Relaxed structures: Fm-3m CoSi2(110) on I41/a BaMoO4(112)

6 cells of CoSi2(110) on 2 of BaMoO4(112), with [1-10] along [11-1]; the film is strained by −0.7% and −0.8% in the plane and +0.7% along its normal. The learned potential PET-MAD placed the film on the substrate, for up to three pairs of terminations. DFT then relaxed up to 6 Å on each side of the interface, with the rest of the substrate held and the rest of the film rigid, and the same atoms of each slab alone.

The interface (24 Ba, 42 Co, 24 Mo, 96 O and 84 Si atoms), relaxed in r2SCAN+rVV10:
270
Lattice="7.4475 0 0 0 15.8058 0 0 0 46.08" pbc="T T F"
O 0.927 6.342 6.653
O 0.927 14.245 6.653
O 4.93 6.531 7.407
O 4.93 14.434 7.407
O 2.854 0.6 7.654
O 2.854 8.503 7.654
O 5.518 1.476 7.995
O 5.518 9.379 7.995
Mo 4.418 0.076 8.251
Ba 4.528 4.042 8.327
O 7.12 4.361 8.284
Mo 0.703 5.841 8.265
Mo 4.418 7.979 8.251
Ba 4.528 11.945 8.327
O 7.12 12.264 8.284
Mo 0.703 13.744 8.265
Ba 0.673 1.795 8.398
Ba 0.673 9.698 8.398
O 2.287 5.344 8.939
O 2.287 13.247 8.939
O 0.069 7.24 9.198
O 0.069 15.143 9.198
O 2.899 2.488 9.93
O 2.899 10.391 9.93
O 4.336 7.571 9.989
O 4.336 15.474 9.989
O 7.102 2.512 10.762
O 7.102 10.415 10.762
O 4.956 4.411 10.955
O 4.956 12.314 10.955
O 0.151 5.314 11.488
O 0.151 13.217 11.488
Mo 2.801 1.998 11.63
Ba 2.791 5.955 11.6
Ba 6.5 7.86 11.646
Mo 2.801 9.901 11.63
Ba 2.791 13.858 11.6
Ba 6.5 15.763 11.646
O 1.723 0.594 11.735
Mo 6.517 3.929 11.651
O 1.723 8.497 11.735
Mo 6.517 11.832 11.651
O 4.373 1.547 12.315
O 4.373 9.45 12.315
O 2.171 3.383 12.539
O 2.171 11.286 12.539
O 4.976 6.356 13.278
O 4.976 14.259 13.278
O 6.414 3.522 13.368
O 6.414 11.425 13.368
O 1.772 6.495 14.108
O 1.772 14.398 14.108
O 7.017 0.429 14.331
O 7.017 8.332 14.331
O 2.227 1.408 14.835
O 2.227 9.311 14.835
Mo 1.158 0 14.998
Ba 4.882 1.976 14.998
Ba 1.158 3.951 14.998
Mo 4.882 5.927 14.998
Mo 1.158 7.903 14.998
Ba 4.882 9.879 14.998
Ba 1.158 11.854 14.998
Mo 4.882 13.83 14.998
O 3.813 4.52 15.161
O 3.813 12.422 15.161
O 6.47 5.498 15.664
O 6.47 13.401 15.664
O 4.268 7.335 15.888
O 4.268 15.238 15.888
O 7.073 2.405 16.627
O 7.073 10.308 16.627
O 1.063 7.474 16.718
O 1.063 15.377 16.718
O 3.868 2.544 17.457
O 3.868 10.447 17.457
O 1.666 4.38 17.681
O 1.666 12.283 17.681
O 4.323 5.359 18.184
O 4.323 13.262 18.184
Ba 3.254 0 18.347
Mo 6.978 1.976 18.347
Mo 3.254 3.951 18.347
Ba 6.978 5.927 18.347
Ba 3.254 7.903 18.347
Mo 6.978 9.879 18.347
Mo 3.254 11.854 18.347
Ba 6.978 13.83 18.347
O 5.909 0.568 18.51
O 5.909 8.471 18.51
O 1.119 1.547 19.014
O 1.119 9.45 19.014
O 6.364 3.383 19.238
O 6.364 11.286 19.238
O 1.722 6.356 19.977
O 1.722 14.259 19.977
O 3.16 3.522 20.067
O 3.16 11.425 20.067
O 5.965 6.495 20.806
O 5.965 14.398 20.806
O 3.793 0.457 21.072
O 3.808 8.388 21.15
O 6.436 1.424 21.537
Ba 5.334 3.96 21.623
Mo 5.387 0.003 21.706
Ba 1.631 1.968 21.703
Mo 1.592 5.924 21.69
O 6.44 9.314 21.712
Ba 5.388 11.878 21.744
Mo 1.648 13.826 21.691
O 0.565 4.493 21.84
Mo 5.39 7.875 21.765
Ba 1.655 9.894 21.81
O 0.61 12.388 21.837
O 3.267 13.463 22.303
O 3.178 5.542 22.374
O 1.003 15.237 22.547
O 0.915 7.301 22.578
O 3.72 2.632 23.289
O 5.283 7.359 23.447
O 5.335 15.35 23.407
O 3.578 10.773 23.639
O 5.931 4.479 24.191
O 0.774 2.59 24.25
O 6.173 12.513 24.462
O 0.829 10.497 24.61
O 1.339 13.307 24.688
O 2.664 8.336 24.8
Mo 4.044 1.913 24.88
O 3.046 0.444 25.017
O 5.784 1.73 25.049
Mo 7.363 3.909 25.045
O 0.988 5.301 25.004
Ba 3.639 5.73 25.032
Ba 3.871 13.721 25
Ba 0.32 0.016 25.091
Ba 7.412 7.964 25.051
Mo 3.501 9.858 25.16
Mo 0.222 12.046 25.264
O 5.144 9.458 25.511
O 3.586 3.16 26.072
O 2.973 11.18 26.417
O 6.773 3.762 26.806
O 6.841 11.428 26.916
Co 0.46 12.884 27.859
Si 6.105 14.34 27.915
Co 0.311 2.383 28.03
Co 3.949 2.438 28.008
Si 2.476 11.772 27.976
Si 5.816 1.052 28.09
Co 0.257 7.625 28.14
Co 3.973 7.604 28.081
Si 2.174 14.305 28.148
Si 2.086 1.019 28.163
Si 5.805 3.636 28.237
Si 2.093 6.23 28.171
Si 5.833 6.36 28.192
Si 2.125 8.858 28.205
Si 5.844 11.797 28.231
Si 2.112 3.789 28.273
Si 5.851 8.869 28.278
Co 4.186 13.265 28.323
Co 2.159 10.375 29.809
Si 0.216 1.104 29.94
Si 3.963 1.122 29.931
Co 5.852 10.361 29.907
Si 0.3 11.668 29.948
Si 0.276 14.198 29.91
Co 5.803 15.483 29.904
Si 0.263 3.68 30.005
Si 3.932 3.686 30.009
Co 5.839 5 29.959
Si 0.264 6.344 30.024
Si 3.961 6.352 30.009
Si 0.285 9.001 29.979
Si 3.985 8.974 29.96
Si 3.99 11.704 30.027
Co 2.108 5.032 30.145
Co 2.066 15.59 30.064
Si 3.905 14.321 30.2
Si 5.829 1.037 31.845
Si 2.121 9.039 31.841
Si 2.108 11.596 31.839
Co 0.247 12.918 31.847
Si 2.112 1.09 31.911
Co 0.225 2.371 31.868
Co 3.988 2.381 31.866
Si 2.103 3.683 31.936
Si 5.831 3.724 31.885
Si 2.116 6.398 31.933
Si 5.835 6.354 31.876
Co 0.248 7.713 31.858
Co 3.982 7.711 31.855
Si 5.838 9.033 31.86
Si 5.837 11.606 31.873
Co 3.966 12.922 31.931
Si 2.083 14.252 31.923
Si 5.853 14.253 31.887
Si 0.251 1.097 33.772
Si 3.975 1.097 33.772
Si 0.252 3.711 33.772
Si 3.976 3.711 33.772
Co 2.113 5.039 33.772
Co 5.837 5.039 33.772
Si 0.251 6.366 33.772
Si 3.975 6.366 33.772
Si 0.252 8.98 33.772
Si 3.976 8.98 33.772
Co 2.113 10.307 33.772
Co 5.837 10.307 33.772
Si 0.251 11.634 33.772
Si 3.975 11.634 33.772
Si 0.252 14.248 33.772
Si 3.976 14.248 33.772
Co 2.113 15.576 33.772
Co 5.837 15.576 33.772
Si 2.113 1.084 35.631
Si 5.837 1.084 35.631
Si 2.113 3.729 35.632
Si 5.837 3.729 35.632
Si 2.113 6.352 35.631
Si 5.837 6.352 35.631
Si 2.113 8.998 35.632
Si 5.837 8.998 35.632
Si 2.113 11.621 35.631
Si 5.837 11.621 35.631
Si 2.113 14.267 35.632
Si 5.837 14.267 35.632
Co 0.25 2.405 35.674
Co 3.973 2.405 35.674
Co 0.25 7.674 35.674
Co 3.973 7.674 35.674
Co 0.25 12.942 35.674
Co 3.973 12.942 35.674
Co 2.113 5.041 37.5
Co 5.836 5.041 37.5
Co 2.113 10.31 37.5
Co 5.836 10.31 37.5
Co 2.113 15.578 37.5
Co 5.836 15.578 37.5
Si 0.252 1.109 37.559
Si 3.975 1.109 37.559
Si 0.252 3.706 37.558
Si 3.976 3.706 37.558
Si 0.252 6.378 37.559
Si 3.975 6.378 37.559
Si 0.252 8.975 37.558
Si 3.976 8.975 37.558
Si 0.252 11.646 37.559
Si 3.975 11.646 37.559
Si 0.252 14.243 37.558
Si 3.976 14.243 37.558
Si 2.111 1.096 39.357
Si 5.834 1.096 39.357
Co 0.247 2.408 39.42
Co 3.971 2.408 39.42
Si 2.111 3.718 39.354
Si 5.835 3.718 39.354
Si 2.111 6.364 39.357
Si 5.834 6.364 39.357
Co 0.247 7.677 39.42
Co 3.971 7.677 39.42
Si 2.111 8.987 39.354
Si 5.835 8.987 39.354
Si 2.111 11.633 39.357
Si 5.834 11.633 39.357
Co 0.247 12.946 39.42
Co 3.971 12.946 39.42
Si 2.111 14.256 39.354
Si 5.835 14.256 39.354

The strained slab of Fm-3m CoSi2(110) alone (42 Co and 84 Si atoms), relaxed in r2SCAN+rVV10:
126
Lattice="7.4475 0 0 0 15.8058 0 0 0 25.6" pbc="T T F"
Co 0.356 2.437 7.082
Co 4.08 2.437 7.082
Co 0.356 7.705 7.082
Co 4.08 7.705 7.082
Co 0.356 12.975 7.081
Co 4.08 12.975 7.081
Si 2.218 1.115 7.202
Si 5.942 1.115 7.202
Si 2.218 3.759 7.203
Si 5.942 3.76 7.203
Si 2.218 6.382 7.202
Si 5.942 6.382 7.202
Si 2.218 9.026 7.203
Si 5.942 9.027 7.203
Si 2.218 11.652 7.202
Si 5.942 11.652 7.202
Si 2.218 14.299 7.202
Si 5.942 14.299 7.202
Si 0.356 1.148 8.999
Si 4.08 1.148 8.999
Si 0.356 3.726 8.999
Si 4.08 3.726 8.999
Co 2.218 5.071 9.029
Co 5.942 5.071 9.03
Si 0.356 6.416 8.999
Si 4.08 6.416 8.999
Si 0.356 8.994 8.999
Si 4.08 8.994 8.999
Co 2.218 10.34 9.027
Co 5.942 10.34 9.027
Si 0.356 11.685 8.998
Si 4.08 11.685 8.998
Si 0.356 14.264 8.998
Si 4.08 14.264 8.998
Co 2.218 15.608 9.029
Co 5.942 15.608 9.029
Si 2.218 1.112 10.914
Si 5.942 1.112 10.914
Co 0.357 2.436 10.9
Co 4.08 2.436 10.9
Si 2.219 3.761 10.914
Si 5.942 3.761 10.914
Si 2.218 6.381 10.914
Si 5.942 6.381 10.915
Co 0.357 7.706 10.9
Co 4.08 7.706 10.9
Si 2.219 9.031 10.913
Si 5.942 9.031 10.913
Si 2.218 11.649 10.914
Si 5.942 11.649 10.914
Co 0.356 12.974 10.898
Co 4.08 12.974 10.898
Si 2.219 14.299 10.915
Si 5.942 14.299 10.915
Si 0.356 1.129 12.799
Si 4.08 1.129 12.799
Si 0.357 3.743 12.8
Si 4.081 3.743 12.8
Co 2.219 5.071 12.799
Co 5.942 5.071 12.799
Si 0.356 6.398 12.799
Si 4.08 6.398 12.799
Si 0.357 9.012 12.8
Si 4.081 9.012 12.8
Co 2.219 10.339 12.799
Co 5.942 10.339 12.799
Si 0.356 11.666 12.799
Si 4.08 11.666 12.799
Si 0.357 14.28 12.8
Si 4.081 14.28 12.8
Co 2.219 15.608 12.799
Co 5.942 15.608 12.799
Si 2.219 1.116 14.658
Si 5.942 1.116 14.658
Co 0.355 2.437 14.701
Co 4.079 2.437 14.701
Si 2.218 3.762 14.66
Si 5.942 3.762 14.66
Si 2.219 6.384 14.658
Si 5.942 6.384 14.658
Co 0.355 7.706 14.701
Co 4.079 7.706 14.701
Si 2.218 9.03 14.66
Si 5.942 9.03 14.66
Si 2.219 11.653 14.658
Si 5.942 11.653 14.658
Co 0.355 12.974 14.701
Co 4.079 12.974 14.701
Si 2.218 14.299 14.66
Si 5.942 14.299 14.66
Co 2.218 5.073 16.527
Co 5.941 5.073 16.527
Co 2.218 10.342 16.527
Co 5.941 10.342 16.527
Co 2.218 15.611 16.527
Co 5.941 15.611 16.527
Si 0.357 1.141 16.587
Si 4.081 1.141 16.587
Si 0.357 3.738 16.586
Si 4.081 3.738 16.586
Si 0.357 6.41 16.587
Si 4.081 6.41 16.587
Si 0.357 9.007 16.586
Si 4.081 9.007 16.586
Si 0.357 11.679 16.587
Si 4.081 11.679 16.587
Si 0.357 14.275 16.586
Si 4.081 14.275 16.586
Si 2.216 1.128 18.384
Si 5.939 1.128 18.384
Co 0.352 2.44 18.447
Co 4.076 2.44 18.447
Si 2.216 3.75 18.381
Si 5.94 3.75 18.381
Si 2.216 6.396 18.384
Si 5.939 6.396 18.384
Co 0.352 7.709 18.447
Co 4.076 7.709 18.447
Si 2.216 9.019 18.381
Si 5.94 9.019 18.381
Si 2.216 11.665 18.384
Si 5.939 11.665 18.384
Co 0.352 12.978 18.447
Co 4.076 12.978 18.447
Si 2.216 14.288 18.381
Si 5.94 14.288 18.381
